Relaxed structures from a DFT study of SiHI2 adsorbed on Si-terminated TaSi2(10-12)

They can include metastable forms and reference structures, such as a clean host or a free molecule. Learned potentials proposed many of the starting structures, and made any amorphous part.

A slab (HI2Si61Ta27), relaxed in rev-vdW-DF2 with the first 45 atoms held:
91
Lattice="14.3049 0 0 -4.6427 10.6756 0 0 0 25" pbc="T T F"
Si 10.787 1.638 6
Si 6.519 2.264 6.038
Si -0.298 5.197 6
Si 9.74 5.822 6.038
Si 2.923 8.755 6
Si -1.344 9.381 6.038
Si 13.721 0.529 6.488
Si 2.636 4.087 6.488
Si 5.857 7.646 6.488
Ta 8.317 0.564 6.88
Si 4.068 1.101 6.86
Ta 11.538 4.123 6.88
Si 7.289 4.66 6.86
Ta 0.454 7.681 6.88
Si 10.509 8.218 6.86
Ta 0.257 3.004 7.31
Ta 3.478 6.563 7.31
Ta 6.698 10.121 7.31
Ta 1.67 0.107 7.74
Ta 4.891 3.665 7.74
Ta 8.112 7.224 7.74
Si 9.069 3.049 7.759
Si -2.015 6.607 7.759
Si 1.205 10.166 7.759
Si 12.182 1.921 8.132
Si 1.098 5.48 8.132
Si 4.319 9.038 8.132
Si 6.761 2.045 8.581
Si 2.493 2.671 8.62
Si 9.981 5.604 8.581
Si 5.714 6.229 8.62
Si -1.103 9.162 8.581
Si 8.935 9.788 8.62
Si 9.695 0.936 9.069
Si -1.389 4.494 9.069
Si 1.831 8.053 9.069
Si 0.042 1.508 9.442
Si 3.263 5.067 9.442
Si 6.483 8.625 9.442
Ta 4.291 0.971 9.461
Ta 7.512 4.53 9.461
Ta 10.733 8.088 9.461
Ta 10.536 3.411 9.891
Ta -0.548 6.97 9.891
Ta 2.672 10.528 9.891
Ta 11.947 0.522 10.288
Si 5.048 3.444 10.304
Ta 0.866 4.072 10.299
Si 8.262 6.988 10.314
Ta 4.088 7.629 10.299
Si -2.783 10.582 10.33
Si 8.178 2.336 10.684
Si 11.39 5.885 10.691
Si 0.311 9.439 10.723
Si 2.715 2.44 11.233
Si 12.764 3.086 11.162
Si 5.922 6.012 11.245
Si 1.714 6.631 11.156
Si 9.077 9.542 11.226
Si 4.916 10.189 11.152
Si 5.649 1.37 11.72
Si 8.857 4.922 11.722
Si -2.207 8.457 11.73
Ta 0.256 1.446 11.993
Ta 3.516 4.957 12.021
Ta 6.708 8.515 12.019
Si 10.397 1.923 12.2
Si -0.634 5.426 12.169
Si 2.532 9.032 12.181
Ta 6.538 3.789 12.386
Ta 9.754 7.333 12.399
Ta 3.342 0.236 12.505
Ta 7.942 0.929 12.808
Ta 11.125 4.441 12.825
Si 12.166 0.265 12.927
Si 4.336 7.402 12.944
Ta 0.058 7.982 12.861
Si 1.156 3.772 12.956
Si -3.726 9.934 13.078
Si 4.114 2.714 13.24
Si 7.323 6.228 13.25
Si -2.185 6.726 13.528
Si 12.738 2.619 13.577
Si 8.865 3.314 13.617
Si 1.669 6.119 13.56
Si 4.928 9.784 13.555
Si 1.165 10.494 13.676
H -1.738 10.607 14.375
Si -0.626 9.465 14.763
I 9.832 8.604 15.168
I -0.824 9.833 17.195

A slab (HI2Si61Ta27), relaxed in rev-vdW-DF2 with the first 45 atoms held:
91
Lattice="14.3049 0 0 -4.6427 10.6756 0 0 0 25" pbc="T T F"
Si 10.787 1.638 6
Si 6.519 2.264 6.038
Si -0.298 5.197 6
Si 9.74 5.822 6.038
Si 2.923 8.755 6
Si -1.344 9.381 6.038
Si 13.721 0.529 6.488
Si 2.636 4.087 6.488
Si 5.857 7.646 6.488
Ta 8.317 0.564 6.88
Si 4.068 1.101 6.86
Ta 11.538 4.123 6.88
Si 7.289 4.66 6.86
Ta 0.454 7.681 6.88
Si 10.509 8.218 6.86
Ta 0.257 3.004 7.31
Ta 3.478 6.563 7.31
Ta 6.698 10.121 7.31
Ta 1.67 0.107 7.74
Ta 4.891 3.665 7.74
Ta 8.112 7.224 7.74
Si 9.069 3.049 7.759
Si -2.015 6.607 7.759
Si 1.205 10.166 7.759
Si 12.182 1.921 8.132
Si 1.098 5.48 8.132
Si 4.319 9.038 8.132
Si 6.761 2.045 8.581
Si 2.493 2.671 8.62
Si 9.981 5.604 8.581
Si 5.714 6.229 8.62
Si -1.103 9.162 8.581
Si 8.935 9.788 8.62
Si 9.695 0.936 9.069
Si -1.389 4.494 9.069
Si 1.831 8.053 9.069
Si 0.042 1.508 9.442
Si 3.263 5.067 9.442
Si 6.483 8.625 9.442
Ta 4.291 0.971 9.461
Ta 7.512 4.53 9.461
Ta 10.733 8.088 9.461
Ta 10.536 3.411 9.891
Ta -0.548 6.97 9.891
Ta 2.672 10.528 9.891
Ta 11.95 0.514 10.301
Si 5.071 3.45 10.335
Ta 0.855 4.077 10.294
Si 8.266 6.998 10.312
Ta 4.088 7.628 10.308
Si -2.822 10.553 10.314
Si 8.17 2.341 10.713
Si 11.39 5.885 10.694
Si 0.314 9.447 10.702
Si 2.675 2.438 11.188
Si 12.778 3.08 11.165
Si 1.685 6.638 11.176
Si 4.92 10.197 11.162
Si 5.923 5.999 11.258
Si 9.147 9.576 11.263
Si 5.651 1.38 11.734
Si 8.859 4.918 11.718
Si -2.219 8.475 11.716
Ta 0.284 1.407 12.021
Ta 3.483 4.957 12.016
Ta 6.732 8.52 12.025
Si 10.415 1.909 12.186
Si -0.686 5.474 12.202
Si 2.544 9.013 12.198
Ta 3.321 0.235 12.397
Ta 9.764 7.347 12.391
Ta 6.527 3.802 12.495
Ta 11.133 4.468 12.837
Ta 0.041 8.009 12.833
Si 12.219 0.266 12.941
Ta 7.937 0.891 12.858
Si 1.127 3.803 12.933
Si 4.335 7.327 12.964
Si 4.017 2.682 13.205
Si 7.379 6.266 13.234
Si -3.705 9.778 13.25
Si 4.88 9.678 13.541
Si 12.78 2.655 13.566
Si 8.929 3.297 13.596
Si 1.642 6.165 13.584
Si -2.222 6.868 13.619
Si 0.982 10.366 13.557
Si 7.667 1.229 15.392
I 6 3.325 15.534
H 8.649 1.731 16.413
I 1.886 10.103 16.785

A slab (HI2Si61Ta27), relaxed in rev-vdW-DF2 with the first 45 atoms held:
91
Lattice="14.3049 0 0 -4.6427 10.6756 0 0 0 25" pbc="T T F"
Si 10.787 1.638 6
Si 6.519 2.264 6.038
Si -0.298 5.197 6
Si 9.74 5.822 6.038
Si 2.923 8.755 6
Si -1.344 9.381 6.038
Si 13.721 0.529 6.488
Si 2.636 4.087 6.488
Si 5.857 7.646 6.488
Ta 8.317 0.564 6.88
Si 4.068 1.101 6.86
Ta 11.538 4.123 6.88
Si 7.289 4.66 6.86
Ta 0.454 7.681 6.88
Si 10.509 8.218 6.86
Ta 0.257 3.004 7.31
Ta 3.478 6.563 7.31
Ta 6.698 10.121 7.31
Ta 1.67 0.107 7.74
Ta 4.891 3.665 7.74
Ta 8.112 7.224 7.74
Si 9.069 3.049 7.759
Si -2.015 6.607 7.759
Si 1.205 10.166 7.759
Si 12.182 1.921 8.132
Si 1.098 5.48 8.132
Si 4.319 9.038 8.132
Si 6.761 2.045 8.581
Si 2.493 2.671 8.62
Si 9.981 5.604 8.581
Si 5.714 6.229 8.62
Si -1.103 9.162 8.581
Si 8.935 9.788 8.62
Si 9.695 0.936 9.069
Si -1.389 4.494 9.069
Si 1.831 8.053 9.069
Si 0.042 1.508 9.442
Si 3.263 5.067 9.442
Si 6.483 8.625 9.442
Ta 4.291 0.971 9.461
Ta 7.512 4.53 9.461
Ta 10.733 8.088 9.461
Ta 10.536 3.411 9.891
Ta -0.548 6.97 9.891
Ta 2.672 10.528 9.891
Ta 11.947 0.514 10.303
Si 5.062 3.44 10.333
Ta 0.862 4.081 10.299
Si 8.266 7.004 10.312
Ta 4.086 7.633 10.303
Si -2.823 10.555 10.31
Si 8.175 2.325 10.743
Si 11.395 5.889 10.686
Si 0.312 9.444 10.698
Si 2.677 2.451 11.207
Si 12.783 3.082 11.164
Si 5.927 6.006 11.248
Si 1.689 6.641 11.172
Si 4.914 10.201 11.175
Si 9.144 9.573 11.258
Si 5.661 1.347 11.7
Si 8.86 4.928 11.705
Si -2.226 8.476 11.721
Ta 0.286 1.407 12.026
Ta 3.492 4.973 12.015
Ta 6.724 8.523 12.031
Si 10.429 1.904 12.193
Si -0.679 5.479 12.205
Si 2.562 9.011 12.195
Ta 3.313 0.237 12.375
Ta 9.758 7.346 12.397
Ta 6.537 3.782 12.495
Ta 11.153 4.486 12.82
Ta 0.041 8.009 12.833
Si 12.224 0.271 12.945
Ta 7.908 0.916 12.933
Si 1.121 3.815 12.944
Si 4.356 7.35 12.951
Si 4.092 2.712 13.191
Si 7.354 6.248 13.247
Si -3.72 9.787 13.248
Si 0.958 10.331 13.544
Si 12.784 2.666 13.572
Si 8.985 3.351 13.597
Si 1.649 6.172 13.58
Si -2.22 6.869 13.618
Si 4.91 9.739 13.571
H 7.583 1.253 14.825
Si 6.703 2.634 14.831
I 4.765 1.728 16.31
I 8.104 3.633 16.71

A slab (HI2Si61Ta27), relaxed in rev-vdW-DF2 with the first 45 atoms held:
91
Lattice="14.3049 0 0 -4.6427 10.6756 0 0 0 25" pbc="T T F"
Si 10.787 1.638 6
Si 6.519 2.264 6.038
Si -0.298 5.197 6
Si 9.74 5.822 6.038
Si 2.923 8.755 6
Si -1.344 9.381 6.038
Si 13.721 0.529 6.488
Si 2.636 4.087 6.488
Si 5.857 7.646 6.488
Ta 8.317 0.564 6.88
Si 4.068 1.101 6.86
Ta 11.538 4.123 6.88
Si 7.289 4.66 6.86
Ta 0.454 7.681 6.88
Si 10.509 8.218 6.86
Ta 0.257 3.004 7.31
Ta 3.478 6.563 7.31
Ta 6.698 10.121 7.31
Ta 1.67 0.107 7.74
Ta 4.891 3.665 7.74
Ta 8.112 7.224 7.74
Si 9.069 3.049 7.759
Si -2.015 6.607 7.759
Si 1.205 10.166 7.759
Si 12.182 1.921 8.132
Si 1.098 5.48 8.132
Si 4.319 9.038 8.132
Si 6.761 2.045 8.581
Si 2.493 2.671 8.62
Si 9.981 5.604 8.581
Si 5.714 6.229 8.62
Si -1.103 9.162 8.581
Si 8.935 9.788 8.62
Si 9.695 0.936 9.069
Si -1.389 4.494 9.069
Si 1.831 8.053 9.069
Si 0.042 1.508 9.442
Si 3.263 5.067 9.442
Si 6.483 8.625 9.442
Ta 4.291 0.971 9.461
Ta 7.512 4.53 9.461
Ta 10.733 8.088 9.461
Ta 10.536 3.411 9.891
Ta -0.548 6.97 9.891
Ta 2.672 10.528 9.891
Ta 11.94 0.52 10.295
Si 5.044 3.441 10.312
Ta 0.868 4.069 10.306
Si 8.26 6.994 10.314
Ta 4.086 7.63 10.302
Si -2.791 10.568 10.336
Si 8.17 2.326 10.692
Si 11.397 5.883 10.698
Si 0.307 9.461 10.721
Si 12.77 3.082 11.174
Si 1.698 6.638 11.165
Si 9.114 9.555 11.185
Si 4.914 10.198 11.168
Si 2.705 2.439 11.26
Si 5.926 6.018 11.263
Si 5.637 1.361 11.71
Si 8.865 4.917 11.72
Si -2.209 8.494 11.738
Ta 0.262 1.399 12.016
Ta 3.513 4.96 12.025
Ta 6.724 8.526 12.022
Si 10.397 1.92 12.202
Si -0.677 5.456 12.187
Si 2.55 9.025 12.197
Ta 6.544 3.79 12.393
Ta 9.76 7.353 12.394
Ta 3.31 0.243 12.504
Ta 7.912 0.916 12.832
Ta 11.13 4.457 12.841
Si 12.207 0.248 12.934
Si 4.35 7.384 12.945
Ta 0.074 8.002 12.867
Si 1.118 3.763 12.959
Si 4.162 2.703 13.239
Si 7.375 6.223 13.25
Si -3.851 9.8 13.203
Si 1.654 6.108 13.544
Si 12.73 2.611 13.579
Si 8.863 3.31 13.62
Si -2.237 6.81 13.552
Si 4.911 9.772 13.572
Si 1.064 10.426 13.595
Si -0.213 8.275 15.415
I -1.882 10.378 15.53
H -0.915 7.406 16.42
I 1.745 9.036 16.835

A slab (HI2Si61Ta27), relaxed in rev-vdW-DF2 with the first 45 atoms held:
91
Lattice="14.3049 0 0 -4.6427 10.6756 0 0 0 25" pbc="T T F"
Si 10.787 1.638 6
Si 6.519 2.264 6.038
Si -0.298 5.197 6
Si 9.74 5.822 6.038
Si 2.923 8.755 6
Si -1.344 9.381 6.038
Si 13.721 0.529 6.488
Si 2.636 4.087 6.488
Si 5.857 7.646 6.488
Ta 8.317 0.564 6.88
Si 4.068 1.101 6.86
Ta 11.538 4.123 6.88
Si 7.289 4.66 6.86
Ta 0.454 7.681 6.88
Si 10.509 8.218 6.86
Ta 0.257 3.004 7.31
Ta 3.478 6.563 7.31
Ta 6.698 10.121 7.31
Ta 1.67 0.107 7.74
Ta 4.891 3.665 7.74
Ta 8.112 7.224 7.74
Si 9.069 3.049 7.759
Si -2.015 6.607 7.759
Si 1.205 10.166 7.759
Si 12.182 1.921 8.132
Si 1.098 5.48 8.132
Si 4.319 9.038 8.132
Si 6.761 2.045 8.581
Si 2.493 2.671 8.62
Si 9.981 5.604 8.581
Si 5.714 6.229 8.62
Si -1.103 9.162 8.581
Si 8.935 9.788 8.62
Si 9.695 0.936 9.069
Si -1.389 4.494 9.069
Si 1.831 8.053 9.069
Si 0.042 1.508 9.442
Si 3.263 5.067 9.442
Si 6.483 8.625 9.442
Ta 4.291 0.971 9.461
Ta 7.512 4.53 9.461
Ta 10.733 8.088 9.461
Ta 10.536 3.411 9.891
Ta -0.548 6.97 9.891
Ta 2.672 10.528 9.891
Ta 11.942 0.512 10.296
Si 5.06 3.452 10.301
Ta 0.873 4.069 10.309
Si 8.261 6.996 10.301
Ta 4.083 7.621 10.287
Si -2.82 10.563 10.304
Si 8.177 2.324 10.691
Si 11.405 5.882 10.701
Si 0.315 9.431 10.705
Si 1.684 6.633 11.148
Si 12.779 3.071 11.175
Si 5.93 6.023 11.247
Si 9.143 9.573 11.202
Si 4.923 10.192 11.167
Si 2.696 2.451 11.293
Si 8.872 4.926 11.715
Si -2.212 8.492 11.728
Si 5.629 1.361 11.756
Ta 0.282 1.403 12.015
Ta 3.506 4.994 11.999
Ta 6.738 8.518 12.023
Si 10.403 1.897 12.194
Si -0.676 5.458 12.22
Si 2.57 9.013 12.155
Ta 3.283 0.215 12.418
Ta 6.565 3.796 12.36
Ta 9.736 7.36 12.374
Ta 7.921 0.897 12.818
Ta 11.12 4.411 12.812
Si 12.227 0.231 12.945
Si 4.371 7.371 12.926
Ta 0.074 8.032 12.867
Si 1.114 3.812 12.968
Si 7.366 6.22 13.245
Si 4.228 2.866 13.262
Si -3.858 9.792 13.25
Si 1.762 6.231 13.542
Si -2.305 6.739 13.52
Si 12.704 2.565 13.58
Si 8.867 3.28 13.604
Si 4.891 9.742 13.57
Si 1.032 10.387 13.671
H 2.802 0.406 14.3
Si 4.165 1.157 14.795
I -1.154 7.861 15.553
I 3.47 1.273 17.161
